Relaxed structures from a DFT study of a free-standing (001) film of 6 cation layers cut from tetragonal (P42/nmc) Hf0.5Zr0.5O2; indexed on a 3.6 × 3.6 × 5.2 Å cell, Hf and Zr in alternate planes, with 1 × (O added as a peroxide) on each face per 26 Å² cell

They can include metastable forms, forms that only their symmetry keeps from distorting, and reference structures, such as a clean host or a free molecule. Many lattices were held, and may come from another functional. Learned potentials proposed many of the starting structures, and made any amorphous part.

A film (6 Hf, 26 O and 6 Zr atoms), relaxed in r2SCAN+rVV10:
38
Lattice="5.0628 0 0 0 5.0632 0 0 0 29.1" pbc="T T F"
O 3.303 3.204 7.015
O 4.363 4.264 7.008
O 1.243 1.27 7.114
Zr 2.52 5.055 7.963
Hf 0.002 2.509 8.126
O 3.744 1.206 9.022
O 1.295 3.84 9.018
O 3.859 3.726 9.636
O 1.15 1.354 9.676
Hf 5.02 0.007 10.642
Zr 2.503 2.553 10.648
O 3.776 1.273 11.662
O 1.246 3.838 11.655
O 1.241 1.3 12.243
O 3.783 3.814 12.222
Hf 5.034 2.548 13.248
Zr 2.503 0.02 13.251
O 3.78 1.294 14.276
O 1.238 3.797 14.265
O 1.237 1.265 14.834
O 3.78 3.825 14.824
Zr 2.502 2.553 15.848
Hf 5.032 0.018 15.852
O 3.779 1.281 16.878
O 1.237 3.83 16.856
O 1.24 1.304 17.444
O 3.771 3.803 17.438
Zr 2.499 0.019 18.451
Hf 5.015 2.537 18.458
O 1.145 3.884 19.424
O 3.853 1.193 19.464
O 1.289 1.307 20.081
O 3.739 3.736 20.077
Hf 5.059 5.039 20.973
Zr 2.514 2.522 21.137
O 1.237 3.801 21.985
O 3.297 0.671 22.084
O 4.357 1.731 22.092
